Relaxed surfaces of Zr5Ir3Au7 (I4mm)

Miller indices refer to the conventional cell with roughly a = 3.5 Å, c = 44.3 Å. A slab's termination, or an adsorbate's site, needn't be the most stable one. Unless it was free, the lattice is the bulk crystal's, which may come from another functional.

A (110) slab (35 Au, 15 Ir and 25 Zr atoms), relaxed in r2SCAN:
75
Lattice="4.9961 0 0 -2.4981 21.8148 0 0 0 24.9923" pbc="T T F"
Au 0 2.886 7.427
Zr 2.498 4.188 7.429
Au 2.498 7.284 7.436
Au 0 11.623 7.424
Zr 2.498 12.934 7.445
Au 2.498 15.985 7.399
Au 0 5.762 7.469
Au 0 14.499 7.478
Au 0 20.432 7.506
Zr 0 0.039 7.61
Zr 0 8.812 7.566
Zr 0 17.576 7.593
Ir 2.498 10.158 7.747
Ir 2.498 1.458 7.761
Ir 2.498 18.815 7.787
Ir 0 1.335 9.946
Zr 0 4.237 9.905
Au 2.498 5.734 9.924
Zr 0 12.952 9.912
Au 2.498 14.45 9.933
Zr 2.498 0.033 10.043
Au 0 7.18 10.013
Zr 2.498 8.763 10.017
Ir 0 10.012 9.957
Au 0 15.894 10.02
Zr 2.498 17.498 10.016
Ir 0 18.713 9.968
Au 2.498 2.913 10.055
Au 2.498 11.622 10.054
Au 2.498 20.338 10.098
Zr 0 0.055 12.496
Ir 2.498 1.361 12.496
Au 0 2.887 12.496
Zr 2.498 4.274 12.496
Au 0 5.725 12.496
Au 2.498 7.175 12.496
Zr 0 8.763 12.496
Ir 2.498 10.05 12.496
Au 0 11.586 12.496
Zr 2.498 12.988 12.496
Au 0 14.425 12.496
Au 2.498 15.879 12.496
Zr 0 17.494 12.496
Ir 2.498 18.713 12.496
Au 0 20.311 12.496
Zr 2.498 0.033 14.95
Au 2.498 2.913 14.938
Au 2.498 11.622 14.938
Au 2.498 20.338 14.895
Ir 0 1.335 15.046
Au 0 7.18 14.98
Zr 2.498 8.763 14.976
Ir 0 10.012 15.036
Au 0 15.894 14.972
Zr 2.498 17.498 14.976
Ir 0 18.713 15.024
Zr 0 4.237 15.087
Au 2.498 5.734 15.068
Zr 0 12.952 15.08
Au 2.498 14.45 15.06
Ir 2.498 1.458 17.231
Ir 2.498 10.158 17.246
Ir 2.498 18.815 17.205
Zr 0 0.039 17.382
Zr 0 8.812 17.426
Zr 0 17.576 17.399
Au 0 5.762 17.524
Zr 2.498 12.934 17.547
Au 0 14.499 17.514
Au 0 20.432 17.487
Au 0 2.886 17.566
Zr 2.498 4.188 17.563
Au 2.498 7.284 17.556
Au 0 11.623 17.568
Au 2.498 15.985 17.594

A (112) slab (35 Au, 15 Ir and 25 Zr atoms), relaxed in r2SCAN with the first 27 atoms held:
75
Lattice="4.9961 0 0 0 21.9574 0 0 0 27.2431" pbc="T T F"
Au 0 19.651 11.477
Zr 2.498 21.14 11.648
Ir 0 0.509 11.8
Au 2.498 1.998 11.97
Zr 0 3.36 12.126
Au 2.498 4.857 12.298
Au 0 6.308 12.464
Zr 2.498 7.876 12.643
Ir 0 9.156 12.79
Au 2.498 10.671 12.963
Zr 0 12.04 13.12
Au 2.498 13.53 13.291
Au 0 14.978 13.457
Zr 2.498 16.578 13.64
Ir 0 17.801 13.78
Au 2.498 19.367 13.959
Zr 0 20.856 14.13
Ir 2.498 0.224 14.282
Au 0 1.714 14.452
Zr 2.498 3.076 14.608
Au 0 4.572 14.779
Au 2.498 6.023 14.946
Zr 0 7.592 15.125
Ir 2.498 8.872 15.272
Au 0 10.386 15.445
Zr 2.498 11.756 15.602
Au 0 13.246 15.773
Au 0 7.035 7.715
Zr 2.498 8.57 7.822
Au 2.498 11.34 7.919
Ir 0 9.87 8.092
Zr 0 12.617 8.119
Au 2.498 14.166 8.311
Au 0 15.626 8.395
Zr 2.498 17.18 8.768
Au 2.498 20.009 8.956
Ir 0 18.373 9.058
Zr 0 21.425 9.256
Ir 2.498 0.812 9.537
Au 0 2.28 9.452
Zr 2.498 3.585 9.603
Au 0 5.078 9.75
Au 2.498 6.522 9.819
Zr 0 8.152 10.219
Ir 2.498 9.415 10.276
Au 0 10.995 10.556
Zr 2.498 12.356 10.561
Au 0 13.824 10.76
Au 2.498 15.251 10.998
Zr 0 16.841 11.162
Ir 2.498 18.052 11.266
Au 2.498 14.693 15.907
Zr 0 16.278 16.094
Ir 2.498 17.484 16.288
Au 0 19.096 16.355
Zr 2.498 20.58 16.552
Ir 0 21.869 16.842
Au 2.498 1.505 16.877
Zr 0 2.811 17.135
Au 2.498 4.345 17.475
Zr 2.498 7.377 17.535
Au 0 5.866 17.561
Ir 0 8.714 17.55
Au 2.498 10.155 17.971
Zr 0 11.464 18.108
Au 2.498 13.002 18.237
Au 0 14.459 18.504
Zr 2.498 16.057 18.511
Ir 0 17.311 18.473
Au 2.498 18.878 18.928
Zr 0 20.262 18.987
Ir 2.498 21.735 18.984
Au 0 1.066 19.584
Zr 2.498 2.309 19.595
Au 0 3.915 19.564

A (001) slab (7 Au, 3 Ir and 5 Zr atoms), relaxed in r2SCAN with the first 9 atoms held:
15
Lattice="3.5328 0 0 0 3.5328 0 0 0 35.3575" pbc="T T F"
Au 1.766 1.766 11.917
Zr 0 0 13.416
Ir 1.766 1.766 14.751
Au 0 0 16.25
Zr 1.766 1.766 17.621
Au 0 0 19.127
Au 1.766 1.766 20.588
Zr 0 0 22.166
Ir 1.766 1.766 23.455
Au 0 0 7.464
Zr 1.766 1.766 9.125
Ir 0 0 10.364
Au 0 0 24.977
Zr 1.766 1.766 26.382
Au 0 0 27.868

A (114) slab (35 Au, 15 Ir and 25 Zr atoms), relaxed in r2SCAN with the first 27 atoms held:
75
Lattice="4.9961 0 0 2.4981 22.3796 0 0 0 27.3358" pbc="T T F"
Ir 2.498 20.927 11.554
Zr 2.498 10.419 11.71
Au 2.498 0.008 11.888
Au 4.996 11.881 12.045
Zr 4.996 1.345 12.194
Au 2.498 13.301 12.37
Au 2.498 2.813 12.531
Zr 4.996 14.871 12.73
Au 4.996 4.237 12.857
Ir 2.498 16.071 13.004
Zr 2.498 5.775 13.209
Au 4.996 17.607 13.356
Ir 4.996 7.032 13.497
Zr 2.498 19.068 13.691
Au 2.498 8.517 13.837
Ir 4.996 20.369 13.989
Zr 4.996 9.861 14.145
Au 2.498 21.83 14.323
Au 2.498 11.323 14.48
Zr 2.498 0.787 14.629
Au 4.996 12.744 14.805
Au 4.996 2.255 14.966
Zr 2.498 14.314 15.165
Au 2.498 3.679 15.292
Ir 4.996 15.513 15.439
Zr 4.996 5.218 15.644
Au 2.498 17.05 15.791
Au 2.498 14.545 7.718
Zr 4.996 16.1 8.055
Au 4.996 5.437 8.211
Ir 2.498 17.268 8.438
Au 4.996 18.852 8.41
Zr 2.498 6.944 8.488
Ir 4.996 8.2 8.914
Au 2.498 9.667 8.923
Zr 2.498 20.155 8.93
Zr 4.996 10.923 9.257
Au 4.996 0.562 9.416
Ir 4.996 21.483 9.353
Au 2.498 12.395 9.543
Zr 2.498 1.835 9.704
Au 4.996 13.813 9.787
Au 4.996 3.298 10.026
Au 2.498 4.725 10.274
Zr 2.498 15.408 10.347
Ir 4.996 16.617 10.579
Zr 4.996 6.295 10.828
Ir 2.498 7.55 11.025
Au 2.498 18.158 11.026
Zr 4.996 19.617 11.274
Au 4.996 9.09 11.482
Ir 2.498 6.438 15.99
Zr 4.996 18.523 16.078
Au 4.996 8.04 16.223
Ir 2.498 19.777 16.505
Zr 2.498 9.323 16.628
Au 4.996 21.351 16.71
Zr 4.996 0.235 17.111
Au 4.996 10.81 17.105
Au 2.498 12.286 17.396
Zr 4.996 13.84 17.511
Au 2.498 1.721 17.606
Ir 2.498 15.081 17.661
Au 4.996 3.235 17.864
Zr 2.498 4.687 18.021
Ir 4.996 6.102 18.154
Au 4.996 16.579 18.268
Zr 2.498 17.956 18.492
Ir 4.996 19.417 18.626
Au 2.498 7.329 18.884
Zr 4.996 8.583 19.008
Au 2.498 10.154 19.177
Au 2.498 20.628 19.374
Zr 4.996 21.863 19.5
Au 4.996 1.079 19.646
